Relaxed structures: Cmcm YGe3(010) on F-43m ZnS(110)

4 cells of YGe3(010) on 3 of ZnS(110), with [001] along [1-10]; the film is strained by +0.7% and −2.3% in the plane and +0.6% along its normal. The learned potential PET-MAD placed the film on the substrate, for up to three pairs of terminations. DFT then relaxed up to 6 Å on each side of the interface, with the rest of the substrate held and the rest of the film rigid, and the same atoms of each slab alone.

The interface (48 Ge, 30 S, 16 Y and 30 Zn atoms), relaxed in r2SCAN+rVV10:
124
Lattice="3.7975 0 0 0 16.1114 0 0 0 51.84" pbc="T T F"
S 3.796 4.121 6.771
S 3.796 9.491 6.771
S 3.796 14.861 6.771
Zn 1.896 3.067 7.336
Zn 1.896 8.438 7.336
Zn 1.896 13.809 7.336
Zn 0.002 5.366 8.711
Zn 0.002 10.737 8.711
Zn 0.002 16.107 8.711
S 1.9 1.343 8.813
S 1.9 6.714 8.813
S 1.9 12.084 8.813
Zn 1.9 2.696 10.719
S 0.001 4.047 10.67
Zn 1.9 8.066 10.719
S 0.001 9.418 10.67
Zn 1.9 13.437 10.719
S 0.001 14.788 10.67
Zn 0 0 12.59
S 1.899 1.343 12.59
Zn 0 5.37 12.59
S 1.899 6.713 12.59
Zn 0 10.741 12.59
S 1.899 12.084 12.59
Zn 1.899 2.685 14.489
S 0 4.028 14.489
Zn 1.899 8.056 14.489
S 0 9.398 14.489
Zn 1.899 13.426 14.489
S 0 14.769 14.489
Zn 0 0 16.387
S 1.899 1.343 16.387
Zn 0 5.37 16.387
S 1.899 6.713 16.387
Zn 0 10.741 16.387
S 1.899 12.084 16.387
Zn 1.899 2.685 18.286
S 0 4.028 18.286
Zn 1.899 8.056 18.286
S 0 9.398 18.286
Zn 1.899 13.426 18.286
S 0 14.769 18.286
Zn 0 5.396 20.149
S 1.899 1.307 20.156
S 1.899 6.722 20.164
Zn 0.001 10.708 20.246
S 1.899 12.085 20.209
Zn 0 16.098 20.188
Zn 1.899 2.721 21.973
S 0.001 4.017 21.968
Zn 1.9 13.529 22.047
Zn 1.9 7.946 22.123
S 0.001 9.308 22.173
S 0.001 14.87 22.169
S 1.901 12.018 23.84
Zn 0.003 0.281 24.013
S 1.901 6.513 23.966
S 1.902 1.677 24.076
Zn 0.002 5.067 24.086
Zn 0.002 10.652 24.074
Y 1.901 3.813 26.123
Y 1.901 7.824 26.305
Y 1.901 16.008 26.328
Y 1.901 12.004 26.454
Ge 0.002 9.896 26.914
Ge 0.002 5.823 27.123
Ge 0.002 1.88 27.163
Ge 0.002 13.995 27.18
Ge 1.901 5.856 28.733
Ge 1.901 9.906 28.671
Ge 1.901 1.899 28.771
Ge 1.901 13.999 28.824
Y 0.002 3.885 29.749
Y 0.002 7.904 29.729
Y 0.002 11.922 29.735
Y 0.002 16.008 29.749
Ge 0.003 1.873 31.971
Ge 1.901 3.888 32.033
Ge 0.003 5.901 31.971
Ge 1.901 7.916 32.033
Ge 0.003 9.929 31.971
Ge 1.901 11.944 32.033
Ge 0.003 13.957 31.971
Ge 1.901 15.972 32.033
Ge 0.003 1.873 34.443
Ge 0.003 5.901 34.443
Ge 0.003 9.929 34.443
Ge 0.003 13.957 34.443
Ge 1.902 3.887 34.504
Ge 1.902 7.914 34.504
Ge 1.902 11.942 34.504
Ge 1.902 15.97 34.504
Y 1.901 1.873 36.754
Y 1.901 5.9 36.754
Y 1.901 9.928 36.754
Y 1.901 13.956 36.754
Ge 0.002 3.886 37.727
Ge 0.002 7.914 37.727
Ge 0.002 11.942 37.727
Ge 0.002 15.97 37.727
Ge 1.901 3.886 39.333
Ge 1.901 7.914 39.333
Ge 1.901 11.942 39.333
Ge 1.901 15.97 39.333
Y 0.002 1.873 40.305
Y 0.002 5.9 40.305
Y 0.002 9.928 40.305
Y 0.002 13.956 40.305
Ge 1.904 1.88 42.633
Ge 3.793 3.885 42.57
Ge 1.904 5.908 42.633
Ge 3.793 7.913 42.57
Ge 1.904 9.936 42.633
Ge 3.793 11.941 42.57
Ge 1.904 13.964 42.633
Ge 3.793 15.968 42.57
Ge 1.9 1.871 45.117
Ge 0.007 3.886 45.074
Ge 1.9 5.899 45.117
Ge 0.007 7.914 45.074
Ge 1.9 9.927 45.117
Ge 0.007 11.942 45.074
Ge 1.9 13.954 45.117
Ge 0.007 15.97 45.074

The strained slab of Cmcm YGe3(010) alone (48 Ge and 16 Y atoms), relaxed in r2SCAN+rVV10:
64
Lattice="3.7975 0 0 0 16.1114 0 0 0 32" pbc="T T F"
Y 1.9 3.883 6.665
Y 1.9 7.911 6.665
Y 1.9 11.939 6.665
Y 1.9 15.966 6.665
Ge 0.001 1.869 7.247
Ge 0.001 5.897 7.247
Ge 0.001 9.925 7.247
Ge 0.001 13.953 7.247
Ge 1.901 1.869 8.947
Ge 1.901 5.897 8.947
Ge 1.901 9.925 8.947
Ge 1.901 13.953 8.947
Y 0.002 3.884 9.935
Y 0.002 7.911 9.935
Y 0.002 11.939 9.935
Y 0.002 15.967 9.935
Ge 0.003 1.869 12.156
Ge 1.902 3.884 12.217
Ge 0.003 5.897 12.156
Ge 1.902 7.912 12.217
Ge 0.003 9.925 12.156
Ge 1.902 11.939 12.217
Ge 0.003 13.953 12.156
Ge 1.902 15.967 12.217
Ge 0.004 1.869 14.627
Ge 0.004 5.897 14.627
Ge 0.004 9.925 14.627
Ge 0.004 13.953 14.627
Ge 1.903 3.882 14.688
Ge 1.903 7.91 14.688
Ge 1.903 11.938 14.688
Ge 1.903 15.966 14.688
Y 1.901 1.868 16.939
Y 1.901 5.896 16.939
Y 1.901 9.924 16.939
Y 1.901 13.952 16.939
Ge 0.003 3.882 17.911
Ge 0.003 7.91 17.911
Ge 0.003 11.938 17.911
Ge 0.003 15.966 17.911
Ge 1.902 3.882 19.517
Ge 1.902 7.91 19.517
Ge 1.902 11.938 19.517
Ge 1.902 15.966 19.517
Y 0.003 1.868 20.49
Y 0.003 5.896 20.49
Y 0.003 9.924 20.49
Y 0.003 13.952 20.49
Ge 1.905 1.876 22.818
Ge 3.794 3.881 22.754
Ge 1.905 5.904 22.818
Ge 3.794 7.908 22.754
Ge 1.905 9.932 22.818
Ge 3.794 11.936 22.754
Ge 1.905 13.959 22.818
Ge 3.794 15.964 22.754
Ge 1.901 1.867 25.301
Ge 0.008 3.882 25.259
Ge 1.901 5.894 25.301
Ge 0.008 7.91 25.259
Ge 1.901 9.922 25.301
Ge 0.008 11.937 25.259
Ge 1.901 13.95 25.301
Ge 0.008 15.965 25.259

The interface (48 Ge, 30 S, 16 Y and 30 Zn atoms), relaxed in r2SCAN+rVV10:
124
Lattice="3.7975 0 0 0 16.1114 0 0 0 51.84" pbc="T T F"
S 3.796 4.121 6.76
S 3.796 9.491 6.76
S 3.796 14.861 6.76
Zn 1.896 3.067 7.325
Zn 1.896 8.438 7.325
Zn 1.896 13.809 7.325
Zn 0.002 5.366 8.7
Zn 0.002 10.737 8.7
Zn 0.002 16.107 8.7
S 1.9 1.343 8.801
S 1.9 6.714 8.801
S 1.9 12.084 8.801
Zn 1.9 2.696 10.708
S 0.001 4.047 10.658
Zn 1.9 8.066 10.708
S 0.001 9.418 10.658
Zn 1.9 13.437 10.708
S 0.001 14.788 10.658
Zn 0 0 12.578
S 1.899 1.343 12.578
Zn 0 5.37 12.578
S 1.899 6.713 12.578
Zn 0 10.741 12.578
S 1.899 12.084 12.578
Zn 1.899 2.685 14.477
S 0 4.028 14.477
Zn 1.899 8.056 14.477
S 0 9.398 14.477
Zn 1.899 13.426 14.477
S 0 14.769 14.477
Zn 0 0 16.376
S 1.899 1.343 16.376
Zn 0 5.37 16.376
S 1.899 6.713 16.376
Zn 0 10.741 16.376
S 1.899 12.084 16.376
Zn 1.899 2.685 18.274
S 0 4.028 18.274
Zn 1.899 8.056 18.274
S 0 9.398 18.274
Zn 1.899 13.426 18.274
S 0 14.769 18.274
Zn 3.769 0.035 20.119
S 1.87 1.316 20.115
Zn 3.774 5.393 20.169
S 1.875 6.749 20.233
Zn 3.775 10.691 20.211
S 1.876 12.052 20.178
S 3.748 3.893 21.929
Zn 1.846 13.574 21.926
Zn 1.849 2.612 22.028
S 3.744 14.855 22.014
S 3.753 9.378 22.177
Zn 1.855 7.984 22.252
S 1.824 1.308 23.942
S 1.827 6.287 23.915
Zn 3.709 10.954 23.864
S 1.809 12.335 23.879
Zn 3.724 4.857 24.008
Zn 3.723 16.057 24.023
Ge 1.793 13.549 25.976
Ge 1.817 2.248 26.142
Ge 3.675 10.117 26.109
Ge 3.718 3.787 26.209
Ge 3.694 15.085 26.239
Ge 1.797 6.458 26.26
Ge 3.695 7.832 26.765
Ge 1.779 11.317 27.203
Y 3.705 1.479 28.393
Y 3.697 5.503 28.639
Y 3.697 13.626 28.768
Y 3.7 9.553 29.021
Ge 1.801 3.467 29.641
Ge 1.799 7.505 29.669
Ge 1.8 11.636 29.721
Ge 1.801 15.629 29.65
Ge 3.7 3.516 31.285
Ge 3.7 7.543 31.285
Ge 3.7 11.571 31.285
Ge 3.7 15.599 31.285
Y 1.801 1.502 32.257
Y 1.801 5.53 32.257
Y 1.801 9.557 32.257
Y 1.801 13.585 32.257
Ge 1.802 3.516 34.507
Ge 1.802 7.544 34.507
Ge 1.802 11.572 34.507
Ge 1.802 15.6 34.507
Ge 3.7 1.503 34.568
Ge 3.7 5.531 34.568
Ge 3.7 9.559 34.568
Ge 3.7 13.587 34.568
Ge 3.701 1.502 37.04
Ge 1.802 3.517 36.978
Ge 3.701 5.53 37.04
Ge 1.802 7.544 36.978
Ge 3.701 9.557 37.04
Ge 1.802 11.572 36.978
Ge 3.701 13.585 37.04
Ge 1.802 15.6 36.978
Y 3.7 3.516 39.29
Y 3.7 7.543 39.29
Y 3.7 11.571 39.29
Y 3.7 15.599 39.29
Ge 1.801 1.502 40.262
Ge 1.801 5.529 40.262
Ge 1.801 9.557 40.262
Ge 1.801 13.585 40.262
Ge 3.7 1.498 41.879
Ge 3.7 5.525 41.879
Ge 3.7 9.553 41.879
Ge 3.7 13.581 41.879
Y 1.801 3.512 42.763
Y 1.801 7.54 42.763
Y 1.801 11.568 42.763
Y 1.801 15.596 42.763
Ge 1.825 1.505 45.225
Ge 1.825 5.533 45.225
Ge 1.825 9.561 45.225
Ge 1.825 13.589 45.225
Ge 3.701 3.51 45.259
Ge 3.701 7.538 45.259
Ge 3.701 11.566 45.259
Ge 3.701 15.594 45.259

The strained slab of Cmcm YGe3(010) alone (48 Ge and 16 Y atoms), relaxed in r2SCAN+rVV10:
64
Lattice="3.7975 0 0 0 16.1114 0 0 0 33.6" pbc="T T F"
Ge 0.029 7.1 6.777
Ge 1.93 1.788 7.17
Ge 1.927 5.239 7.332
Ge 0.029 11.81 7.678
Ge 1.926 13.286 7.744
Ge 0.033 3.335 7.984
Ge 1.786 15.72 8.427
Ge 1.927 7.708 8.455
Y 0.025 5.523 9.998
Y 0.024 9.574 9.985
Y 0.018 1.478 10.148
Y 0.018 13.62 10.156
Ge 1.923 3.525 11.011
Ge 1.922 11.562 10.999
Ge 1.924 7.572 11.059
Ge 1.923 15.601 11.063
Ge 0.025 3.483 12.628
Ge 0.025 7.51 12.628
Ge 0.025 11.538 12.628
Ge 0.025 15.566 12.628
Y 1.924 1.469 13.601
Y 1.924 5.497 13.601
Y 1.924 9.524 13.601
Y 1.924 13.552 13.601
Ge 0.025 1.47 15.912
Ge 1.924 3.483 15.851
Ge 0.025 5.498 15.912
Ge 1.924 7.511 15.851
Ge 0.025 9.526 15.912
Ge 1.924 11.539 15.851
Ge 0.025 13.554 15.912
Ge 1.924 15.567 15.851
Ge 1.924 3.484 18.322
Ge 1.924 7.511 18.322
Ge 1.924 11.539 18.322
Ge 1.924 15.567 18.322
Ge 0.026 1.469 18.383
Ge 0.026 5.497 18.383
Ge 0.026 9.524 18.383
Ge 0.026 13.552 18.383
Y 0.025 3.483 20.634
Y 0.025 7.511 20.634
Y 0.025 11.538 20.634
Y 0.025 15.566 20.634
Ge 1.924 1.469 21.606
Ge 1.924 5.497 21.606
Ge 1.924 9.524 21.606
Ge 1.924 13.552 21.606
Ge 0.025 1.464 23.222
Ge 0.025 5.492 23.222
Ge 0.025 9.52 23.222
Ge 0.025 13.548 23.222
Y 1.923 3.479 24.107
Y 1.923 7.507 24.107
Y 1.923 11.535 24.107
Y 1.923 15.563 24.107
Ge 1.947 1.472 26.569
Ge 0.026 3.477 26.603
Ge 1.947 5.5 26.569
Ge 0.026 7.505 26.603
Ge 1.947 9.528 26.569
Ge 0.026 11.533 26.603
Ge 1.947 13.556 26.569
Ge 0.026 15.56 26.603

The interface (48 Ge, 30 S, 16 Y and 30 Zn atoms), relaxed in r2SCAN+rVV10:
124
Lattice="3.7975 0 0 0 16.1114 0 0 0 51.84" pbc="T T F"
S 3.796 4.121 6.772
S 3.796 9.491 6.772
S 3.796 14.861 6.772
Zn 1.896 3.067 7.337
Zn 1.896 8.438 7.337
Zn 1.896 13.809 7.337
Zn 0.002 5.366 8.712
Zn 0.002 10.737 8.712
Zn 0.002 16.107 8.712
S 1.9 1.343 8.814
S 1.9 6.714 8.814
S 1.9 12.084 8.814
Zn 1.9 2.696 10.72
S 0.001 4.047 10.671
Zn 1.9 8.066 10.72
S 0.001 9.418 10.671
Zn 1.9 13.437 10.72
S 0.001 14.788 10.671
Zn 0 0 12.591
S 1.899 1.343 12.591
Zn 0 5.37 12.591
S 1.899 6.713 12.591
Zn 0 10.741 12.591
S 1.899 12.084 12.591
Zn 1.899 2.685 14.49
S 0 4.028 14.49
Zn 1.899 8.056 14.49
S 0 9.398 14.49
Zn 1.899 13.426 14.49
S 0 14.769 14.49
Zn 0 0 16.388
S 1.899 1.343 16.388
Zn 0 5.37 16.388
S 1.899 6.713 16.388
Zn 0 10.741 16.388
S 1.899 12.084 16.388
Zn 1.899 2.685 18.287
S 0 4.028 18.287
Zn 1.899 8.056 18.287
S 0 9.398 18.287
Zn 1.899 13.426 18.287
S 0 14.769 18.287
S 1.906 1.345 20.166
Zn 0.008 5.403 20.162
S 1.907 6.718 20.181
Zn 0.008 10.723 20.203
S 1.906 12.075 20.196
Zn 0.007 16.104 20.186
Zn 1.911 2.821 21.976
S 0.013 4.145 22.1
Zn 1.918 8.002 22.12
S 0.019 9.302 22.058
Zn 1.915 13.391 22.128
S 0.015 14.734 22.112
Zn 0.01 0.366 23.577
S 1.91 1.529 23.843
S 1.932 11.902 23.899
Zn 0.035 10.579 23.98
Zn 0.028 5.338 24.124
S 1.927 6.72 24.093
Ge 0.032 9.303 26.205
Ge 0.056 4.327 26.342
Ge 1.931 7.789 26.282
Ge 1.967 11.742 26.451
Ge 1.954 15.12 26.495
Ge 0.074 0.961 26.634
Ge 1.954 2.754 26.741
Ge 0.061 13.356 26.651
Ge 0.043 5.143 28.736
Ge 1.945 6.903 28.698
Ge 0.045 9.399 28.735
Ge 1.962 15.126 29.031
Ge 0.05 0.934 29.111
Ge 0.047 13.087 29.07
Ge 1.966 2.903 29.184
Ge 1.946 11.111 29.161
Y 1.945 0.976 31.305
Y 1.945 5.004 31.305
Y 1.945 9.032 31.305
Y 1.945 13.06 31.305
Ge 0.046 2.99 32.278
Ge 0.046 7.018 32.278
Ge 0.046 11.046 32.278
Ge 0.046 15.074 32.278
Ge 1.945 2.99 33.884
Ge 1.945 7.018 33.884
Ge 1.945 11.046 33.884
Ge 1.945 15.074 33.884
Y 0.046 0.976 34.856
Y 0.046 5.004 34.856
Y 0.046 9.032 34.856
Y 0.046 13.06 34.856
Ge 0.047 2.991 37.107
Ge 0.047 7.019 37.107
Ge 0.047 11.047 37.107
Ge 0.047 15.074 37.107
Ge 1.945 0.978 37.168
Ge 1.945 5.006 37.168
Ge 1.945 9.034 37.168
Ge 1.945 13.061 37.168
Ge 1.946 0.976 39.639
Ge 0.047 2.991 39.578
Ge 1.946 5.004 39.639
Ge 0.047 7.019 39.578
Ge 1.946 9.032 39.639
Ge 0.047 11.047 39.578
Ge 1.946 13.06 39.639
Ge 0.047 15.075 39.578
Y 1.946 2.988 41.859
Y 1.946 7.016 41.859
Y 1.946 11.044 41.859
Y 1.946 15.072 41.859
Ge 0.047 0.976 42.859
Ge 0.047 5.004 42.859
Ge 0.047 9.032 42.859
Ge 0.047 13.06 42.859
Ge 1.943 0.977 44.575
Ge 1.943 5.005 44.575
Ge 1.943 9.033 44.575
Ge 1.943 13.061 44.575
Y 0.044 2.994 45.096
Y 0.044 7.021 45.096
Y 0.044 11.049 45.096
Y 0.044 15.077 45.096

The strained slab of Cmcm YGe3(010) alone (48 Ge and 16 Y atoms), relaxed in r2SCAN+rVV10:
64
Lattice="3.7975 0 0 0 16.1114 0 0 0 32" pbc="T T F"
Ge 0.053 1.001 6.677
Ge 1.95 3.013 6.695
Ge 0.054 5.028 6.677
Ge 1.951 7.041 6.695
Ge 0.053 9.056 6.677
Ge 1.95 11.068 6.694
Ge 0.053 13.085 6.677
Ge 1.951 15.096 6.695
Ge 0.051 0.999 9.172
Ge 1.951 3.015 9.212
Ge 0.051 5.028 9.172
Ge 1.951 7.042 9.212
Ge 0.051 9.056 9.173
Ge 1.952 11.07 9.211
Ge 0.051 13.082 9.173
Ge 1.951 15.098 9.212
Y 1.95 1 11.509
Y 1.95 5.028 11.509
Y 1.95 9.056 11.509
Y 1.95 13.084 11.509
Ge 0.052 3.014 12.482
Ge 0.052 7.042 12.482
Ge 0.052 11.069 12.482
Ge 0.052 15.097 12.482
Ge 1.951 3.014 14.088
Ge 1.951 7.042 14.088
Ge 1.951 11.069 14.088
Ge 1.951 15.097 14.088
Y 0.052 1 15.06
Y 0.052 5.028 15.06
Y 0.052 9.056 15.06
Y 0.052 13.083 15.06
Ge 0.052 3.014 17.311
Ge 0.052 7.042 17.311
Ge 0.052 11.07 17.311
Ge 0.052 15.098 17.311
Ge 1.951 1.001 17.372
Ge 1.951 5.029 17.372
Ge 1.951 9.057 17.372
Ge 1.951 13.085 17.372
Ge 1.952 1 19.843
Ge 0.053 3.015 19.782
Ge 1.952 5.028 19.843
Ge 0.053 7.043 19.782
Ge 1.952 9.056 19.843
Ge 0.053 11.07 19.782
Ge 1.952 13.084 19.843
Ge 0.053 15.098 19.782
Y 1.951 3.012 22.063
Y 1.951 7.04 22.063
Y 1.951 11.068 22.063
Y 1.951 15.095 22.063
Ge 0.052 1 23.063
Ge 0.052 5.028 23.063
Ge 0.052 9.055 23.063
Ge 0.052 13.083 23.063
Ge 1.949 1.001 24.779
Ge 1.949 5.029 24.779
Ge 1.949 9.056 24.779
Ge 1.949 13.084 24.779
Y 0.049 3.017 25.3
Y 0.049 7.045 25.3
Y 0.049 11.073 25.3
Y 0.049 15.101 25.3
